Relaxed structures from a DFT study of Ge on Sn's site in free-standing monolayer SnSe (puckered)

They can include metastable forms and reference structures, such as a clean host or a free molecule. Learned potentials proposed many of the starting structures, and made any amorphous part.

A slab (GeSe50Sn49, charge -2), relaxed in r2SCAN+rVV10:
100
Lattice="20.8404 0 0 0 22.4615 0 0 0 19" pbc="T T F"
Sn 4.101 0.031 8.001
Sn 8.312 0.034 8.048
Sn 20.838 0.062 8.031
Sn 8.317 4.513 8.049
Sn 12.544 0.034 8.061
Sn 16.722 0.077 8.089
Sn 4.113 4.547 8.07
Sn 12.545 4.52 8.073
Sn 16.721 4.557 8.091
Sn 20.832 4.577 8.097
Sn 4.12 9.037 8.096
Sn 8.322 9 8.081
Sn 12.546 9.006 8.094
Sn 16.717 9.045 8.123
Sn 20.828 9.066 8.126
Sn 4.125 13.521 8.101
Sn 8.329 13.496 8.087
Sn 12.543 13.503 8.099
Sn 16.705 13.541 8.128
Sn 20.822 13.549 8.125
Sn 4.122 17.996 8.067
Sn 8.32 17.994 8.069
Sn 12.541 18.018 8.091
Sn 16.714 18.036 8.113
Sn 20.819 18.03 8.093
Se 2.068 2.607 8.238
Se 6.226 2.648 8.238
Se 14.615 2.63 8.281
Se 18.776 2.611 8.27
Se 10.424 2.651 8.253
Se 2.066 7.122 8.307
Se 6.233 7.136 8.285
Se 10.427 7.137 8.278
Se 14.614 7.118 8.308
Se 18.766 7.104 8.319
Se 2.069 11.604 8.321
Se 6.247 11.628 8.3
Se 10.436 11.634 8.298
Se 14.599 11.616 8.329
Se 18.753 11.6 8.335
Se 2.068 16.082 8.3
Se 6.25 16.11 8.29
Se 10.423 16.149 8.296
Se 14.608 16.129 8.324
Se 18.752 16.079 8.323
Se 2.068 20.561 8.252
Se 6.219 20.628 8.262
Se 10.418 20.633 8.264
Se 14.617 20.611 8.293
Se 18.781 20.592 8.295
Se 8.312 0.383 10.708
Se 12.491 0.38 10.723
Se 16.69 0.41 10.747
Se 0.115 0.468 10.683
Se 4.076 0.457 10.652
Ge 2.111 2.184 10.7
Se 8.33 4.837 10.717
Se 12.491 4.849 10.737
Se 4.175 4.856 10.733
Se 8.349 9.337 10.745
Se 0.009 18.373 10.75
Se 4.186 18.353 10.724
Se 8.323 18.371 10.733
Se 0.017 4.875 10.761
Se 16.674 4.866 10.756
Se 12.49 9.334 10.759
Se 0.004 9.391 10.787
Se 4.191 9.369 10.759
Se 16.654 9.377 10.784
Se 8.353 13.844 10.751
Se 0.004 13.886 10.784
Se 4.194 13.864 10.761
Se 12.486 13.866 10.761
Se 16.649 13.882 10.789
Se 12.487 18.377 10.751
Se 16.677 18.399 10.773
Sn 6.231 2.325 10.899
Sn 10.39 2.32 10.914
Sn 14.559 2.294 10.943
Sn 18.796 2.286 10.935
Sn 6.265 6.769 10.943
Sn 10.396 6.795 10.935
Sn 2.121 20.249 10.925
Sn 6.273 20.288 10.919
Sn 10.4 20.321 10.927
Sn 2.12 6.741 10.968
Sn 18.763 6.731 10.981
Sn 14.548 6.765 10.966
Sn 18.737 11.245 10.999
Sn 2.126 11.256 10.984
Sn 6.298 11.285 10.96
Sn 10.407 11.29 10.956
Sn 14.533 11.263 10.988
Sn 18.739 15.746 10.989
Sn 2.124 15.753 10.967
Sn 6.301 15.788 10.952
Sn 10.406 15.808 10.954
Sn 14.536 15.779 10.983
Sn 18.758 20.249 10.958
Sn 14.548 20.295 10.956

A slab (GeSe50Sn49, charge -2), relaxed in r2SCAN+rVV10:
100
Lattice="20.8404 0 0 0 22.4615 0 0 0 19" pbc="T T F"
Sn 4.104 0.048 8.007
Sn 8.297 0.045 8.039
Sn 12.533 0.034 8.043
Sn 0.014 0.071 8.031
Sn 8.301 4.526 8.039
Sn 16.733 0.073 8.074
Sn 12.533 4.522 8.051
Sn 0.009 4.588 8.095
Sn 4.112 4.563 8.072
Sn 16.729 4.556 8.073
Sn 8.304 9.013 8.07
Sn 12.532 9.011 8.076
Sn 16.725 9.046 8.106
Sn 0.004 9.077 8.122
Sn 4.122 9.057 8.098
Sn 4.128 13.54 8.104
Sn 8.314 13.51 8.078
Sn 12.531 13.506 8.083
Sn 16.715 13.54 8.114
Sn -0.001 13.56 8.127
Sn -0.001 18.038 8.096
Sn 4.125 18.016 8.072
Sn 8.307 18.007 8.064
Sn 12.531 18.02 8.075
Sn 16.722 18.033 8.1
Se 2.072 2.607 8.244
Se 6.222 2.649 8.235
Se 10.418 2.662 8.237
Se 14.614 2.647 8.262
Se 18.782 2.625 8.264
Se 2.072 7.126 8.308
Se 6.227 7.137 8.279
Se 10.419 7.148 8.26
Se 14.612 7.137 8.286
Se 18.776 7.117 8.31
Se 2.074 11.611 8.325
Se 6.244 11.632 8.299
Se 10.428 11.644 8.282
Se 14.599 11.631 8.309
Se 18.761 11.612 8.331
Se 2.074 16.087 8.307
Se 6.247 16.115 8.291
Se 14.607 16.143 8.309
Se 18.758 16.091 8.322
Se 10.42 16.157 8.283
Se 2.072 20.565 8.258
Se 6.218 20.629 8.262
Se 10.413 20.641 8.252
Se 14.616 20.627 8.276
Se 18.786 20.602 8.293
Se 8.32 0.395 10.698
Se 12.495 0.386 10.704
Se 16.686 0.413 10.731
Se 0.108 0.479 10.682
Se 4.076 0.469 10.658
Ge 2.103 2.187 10.706
Se 8.335 4.849 10.705
Se 4.174 4.87 10.734
Se 12.495 4.855 10.716
Se 16.669 4.872 10.737
Se 8.353 9.349 10.733
Se 12.493 9.337 10.741
Se 8.36 13.857 10.742
Se 12.491 13.864 10.747
Se 4.185 18.371 10.728
Se 8.333 18.381 10.727
Se 12.493 18.378 10.735
Se 0.011 4.885 10.758
Se -0.001 9.4 10.784
Se 4.19 9.385 10.76
Se 16.652 9.377 10.767
Se -0.002 13.895 10.787
Se 4.193 13.88 10.764
Se 16.645 13.882 10.775
Se 0.003 18.382 10.752
Se 16.671 18.4 10.76
Sn 6.24 2.324 10.896
Sn 10.408 2.331 10.898
Sn 14.561 2.311 10.923
Sn 18.784 2.299 10.927
Sn 6.272 6.768 10.937
Sn 10.414 6.805 10.918
Sn 14.549 6.787 10.943
Sn 10.422 11.3 10.941
Sn 10.427 15.818 10.941
Sn 2.111 20.252 10.932
Sn 6.283 20.288 10.92
Sn 10.418 20.33 10.915
Sn 14.551 20.311 10.939
Sn 2.11 6.744 10.969
Sn 18.751 6.744 10.972
Sn 2.114 11.257 10.988
Sn 6.307 11.284 10.958
Sn 14.537 11.281 10.967
Sn 18.724 11.257 10.993
Sn 2.114 15.755 10.974
Sn 6.309 15.786 10.953
Sn 14.536 15.796 10.967
Sn 18.724 15.757 10.986
Sn 18.745 20.259 10.954

A slab (GeSe50Sn49, charge +1, net moment 1 μB), relaxed in HSE06:
100
Lattice="20.9809 0 0 0 22.5508 0 0 0 19" pbc="T T F"
Sn 0.011 0.055 8.04
Sn 4.18 0.054 8.035
Sn 4.194 13.564 8.048
Sn 8.391 13.566 8.041
Sn 12.588 13.565 8.039
Sn 16.783 13.567 8.048
Sn 4.195 18.08 8.024
Sn 8.39 18.099 8.04
Sn 16.784 18.1 8.048
Sn 20.977 18.081 8.029
Sn 8.384 0.078 8.102
Sn 12.588 0.071 8.109
Sn 16.79 0.078 8.11
Sn 0.001 4.57 8.141
Sn 4.19 4.57 8.138
Sn 8.389 4.567 8.137
Sn 12.588 4.562 8.147
Sn 16.785 4.567 8.143
Sn 0 9.059 8.117
Sn 4.191 9.059 8.113
Sn 8.385 9.051 8.101
Sn 12.588 9.05 8.101
Sn 16.789 9.052 8.108
Sn 20.978 13.565 8.053
Sn 12.588 18.114 8.053
Se 2.096 11.684 8.241
Se 6.296 11.686 8.231
Se 10.494 11.685 8.226
Se 14.681 11.685 8.231
Se 18.877 11.686 8.238
Se 2.096 16.2 8.19
Se 6.3 16.204 8.192
Se 10.488 16.228 8.204
Se 14.687 16.228 8.209
Se 18.873 16.204 8.2
Se 2.096 20.711 8.194
Se 6.278 20.743 8.225
Se 10.482 20.74 8.239
Se 14.693 20.739 8.243
Se 18.895 20.742 8.233
Se 2.096 2.663 8.257
Se 6.285 2.685 8.266
Se 10.487 2.678 8.288
Se 14.688 2.677 8.292
Se 18.888 2.685 8.273
Se 2.096 7.179 8.299
Se 6.286 7.171 8.292
Se 10.486 7.169 8.286
Se 14.689 7.169 8.29
Se 18.887 7.171 8.298
Se 0.111 0.479 10.704
Se 4.083 0.479 10.699
Ge 2.098 2.208 10.727
Se 4.197 13.957 10.72
Se 8.395 13.959 10.714
Se 12.586 13.965 10.713
Se 16.778 13.959 10.722
Se 20.979 13.957 10.725
Se 0.002 18.451 10.704
Se 4.192 18.451 10.698
Se 8.372 18.477 10.719
Se 12.586 18.476 10.729
Se 16.801 18.477 10.727
Se 8.361 0.423 10.773
Se 12.586 0.413 10.783
Se 16.812 0.424 10.78
Se 0.008 4.907 10.81
Se 4.186 4.907 10.807
Se 8.381 4.917 10.808
Se 12.586 4.929 10.815
Se 16.793 4.918 10.814
Se 12.586 9.444 10.768
Se 4.196 9.451 10.78
Se 8.392 9.45 10.767
Se 16.781 9.45 10.773
Se 20.979 9.451 10.784
Sn 6.235 2.311 10.939
Sn 18.94 2.311 10.947
Sn 2.097 11.334 10.917
Sn 6.295 11.335 10.906
Sn 10.488 11.332 10.899
Sn 14.684 11.332 10.904
Sn 18.879 11.334 10.913
Sn 2.097 15.843 10.862
Sn 6.295 15.844 10.861
Sn 10.491 15.847 10.87
Sn 14.682 15.846 10.874
Sn 18.88 15.843 10.869
Sn 2.098 20.342 10.871
Sn 6.28 20.342 10.888
Sn 18.894 20.341 10.896
Sn 10.482 20.359 10.907
Sn 14.689 20.358 10.912
Sn 10.472 2.289 10.963
Sn 14.701 2.289 10.967
Sn 2.097 6.788 10.976
Sn 6.27 6.791 10.969
Sn 10.481 6.808 10.963
Sn 14.691 6.807 10.967
Sn 18.904 6.79 10.976

A slab (GeSe50Sn49, charge +2), relaxed in rev-vdW-DF2:
100
Lattice="21.3365 0 0 0 21.9672 0 0 0 19" pbc="T T F"
Se 2.159 2.51 7.814
Sn 4.353 21.905 7.883
Sn 21.183 4.644 8.124
Sn 0.035 0.138 8.193
Sn 8.592 0.103 8.194
Sn 12.82 0.089 8.249
Sn 4.278 4.502 8.237
Sn 8.565 4.527 8.187
Sn 12.801 4.485 8.229
Sn 17.006 4.509 8.192
Sn 4.245 8.914 8.235
Sn 17.025 8.93 8.226
Sn 21.331 8.924 8.21
Sn 4.273 17.604 8.186
Sn 21.323 17.645 8.22
Sn 17.065 0.121 8.26
Se 6.407 2.601 8.296
Se 19.191 2.602 8.308
Se 2.133 6.961 8.325
Se 19.171 6.975 8.314
Sn 8.531 8.88 8.307
Sn 12.802 8.905 8.266
Sn 0 13.275 8.255
Sn 4.271 13.272 8.253
Sn 8.51 13.282 8.282
Sn 12.783 13.279 8.346
Sn 17.079 13.291 8.296
Sn 8.571 17.644 8.258
Sn 12.812 17.695 8.314
Sn 17.075 17.675 8.34
Se 2.128 20.132 8.271
Se 6.45 20.075 8.269
Se 14.917 2.538 8.383
Se 10.665 2.564 8.376
Se 6.333 6.901 8.421
Se 10.668 6.979 8.403
Se 14.934 6.957 8.395
Se 2.122 11.34 8.391
Se 6.417 11.348 8.427
Se 10.631 11.281 8.444
Se 19.203 11.325 8.407
Se 14.902 11.374 8.428
Se 2.123 15.714 8.386
Se 6.417 15.706 8.397
Se 19.169 15.732 8.43
Se 10.669 20.106 8.403
Se 14.956 20.141 8.438
Se 10.699 15.744 8.465
Se 14.944 15.717 8.478
Se 19.267 20.192 8.497
Ge 2.47 2.059 10.141
Se 4.231 0.418 10.616
Se 21.256 4.809 10.833
Se 8.51 0.383 10.908
Se 0.484 0.871 10.901
Se 17.085 4.72 10.926
Se 8.524 4.786 10.923
Se 0.027 9.081 10.947
Se 17.061 9.154 10.942
Se 0.015 17.937 10.936
Se 4.265 17.943 10.897
Se 12.787 0.352 10.97
Se 17.105 0.413 10.966
Sn 6.465 2.371 11.008
Sn 19.142 2.492 11.025
Se 3.577 4.079 10.96
Se 12.811 4.747 10.95
Sn 1.98 6.702 11.025
Se 12.806 9.142 11.002
Se 4.253 9.171 10.952
Se -0.002 13.536 10.974
Se 4.259 13.521 10.974
Se 17.082 13.524 11.026
Se 8.541 13.551 11.002
Se 8.499 17.954 10.983
Se 12.823 17.966 11.029
Sn 6.424 19.842 10.988
Sn 2.166 19.869 11.012
Sn 10.679 2.295 11.094
Sn 14.942 2.292 11.11
Sn 10.72 6.686 11.117
Sn 14.922 6.688 11.102
Sn 19.187 6.728 11.055
Sn 6.558 6.842 11.114
Se 8.426 9.028 11.059
Sn 2.141 11.092 11.115
Sn 6.328 11.103 11.148
Sn 10.726 11.094 11.143
Sn 14.962 11.083 11.148
Sn 19.198 11.069 11.115
Se 12.76 13.495 11.076
Sn 2.124 15.467 11.111
Sn 6.402 15.464 11.122
Se 17.107 17.969 11.069
Sn 10.695 19.891 11.129
Sn 14.942 15.438 11.185
Sn 10.65 15.475 11.181
Sn 19.232 15.471 11.151
Sn 19.203 19.837 11.186
Sn 14.936 19.926 11.161

A slab (GeSe50Sn49), relaxed in rev-vdW-DF2:
100
Lattice="21.3365 0 0 0 21.9672 0 0 0 19" pbc="T T F"
Sn 0.008 0.074 8.036
Sn 4.261 0.071 8.035
Sn 8.532 0.094 8.107
Sn 12.802 0.089 8.113
Sn 17.072 0.094 8.108
Sn 0 4.485 8.093
Sn 4.267 4.483 8.089
Sn 8.532 4.481 8.11
Sn 12.802 4.483 8.118
Sn 17.072 4.482 8.113
Sn 0.002 8.873 8.122
Sn 4.266 8.873 8.121
Sn 8.531 8.868 8.124
Sn 12.802 8.871 8.141
Sn 17.073 8.87 8.127
Sn 4.27 13.258 8.119
Sn 8.538 13.264 8.137
Sn 12.802 13.263 8.134
Sn 17.066 13.265 8.139
Sn 21.334 13.259 8.12
Sn 4.27 17.643 8.095
Sn 21.334 17.643 8.094
Sn 8.538 17.658 8.116
Sn 12.802 17.672 8.14
Sn 17.067 17.66 8.117
Se 2.133 2.534 8.156
Se 6.396 2.545 8.192
Se 10.668 2.547 8.223
Se 14.936 2.546 8.224
Se 19.207 2.547 8.194
Se 2.133 6.943 8.222
Se 6.398 6.937 8.232
Se 10.666 6.937 8.239
Se 14.938 6.939 8.239
Se 19.206 6.937 8.233
Se 2.133 11.33 8.234
Se 6.407 11.333 8.241
Se 19.197 11.334 8.241
Se 2.134 15.718 8.222
Se 6.41 15.72 8.227
Se 19.193 15.72 8.229
Se 2.134 20.101 8.171
Se 6.389 20.13 8.213
Se 10.666 20.123 8.226
Se 14.938 20.124 8.226
Se 19.216 20.132 8.213
Se 10.676 11.334 8.253
Se 14.928 11.333 8.253
Se 10.665 15.739 8.252
Se 14.94 15.74 8.253
Se 0.109 0.418 10.741
Se 4.158 0.415 10.739
Ge 2.135 2.184 10.669
Se 12.801 0.35 10.826
Se 8.514 0.359 10.816
Se 17.089 0.357 10.817
Se 0.017 4.712 10.807
Se 4.25 4.712 10.803
Se 8.52 4.725 10.825
Se 12.802 4.737 10.832
Se 17.083 4.727 10.828
Se 0.002 9.132 10.836
Se 4.266 9.132 10.834
Se 8.535 9.131 10.836
Se 17.069 9.131 10.839
Se 0 13.532 10.832
Se 4.268 13.531 10.831
Se 8.537 13.535 10.85
Se 12.802 13.545 10.846
Se 0.001 17.926 10.803
Se 4.266 17.926 10.804
Se 12.802 17.944 10.85
Se 8.511 17.95 10.83
Se 17.093 17.952 10.831
Sn 6.35 2.294 10.904
Sn 10.654 2.281 10.936
Sn 14.949 2.281 10.937
Sn 19.253 2.294 10.906
Sn 2.134 6.643 10.934
Sn 6.366 6.64 10.944
Sn 19.239 6.642 10.945
Sn 10.658 6.661 10.949
Sn 14.945 6.663 10.95
Se 12.801 9.124 10.855
Sn 2.134 11.063 10.949
Se 17.066 13.535 10.851
Sn 2.134 15.462 10.939
Sn 6.398 15.465 10.942
Sn 19.205 15.465 10.944
Sn 2.134 19.866 10.893
Sn 6.387 19.865 10.922
Sn 10.66 19.877 10.941
Sn 14.944 19.878 10.942
Sn 19.219 19.865 10.922
Sn 6.397 11.059 10.954
Sn 10.662 11.055 10.965
Sn 14.941 11.055 10.965
Sn 19.207 11.061 10.955
Sn 10.671 15.466 10.963
Sn 14.933 15.467 10.965
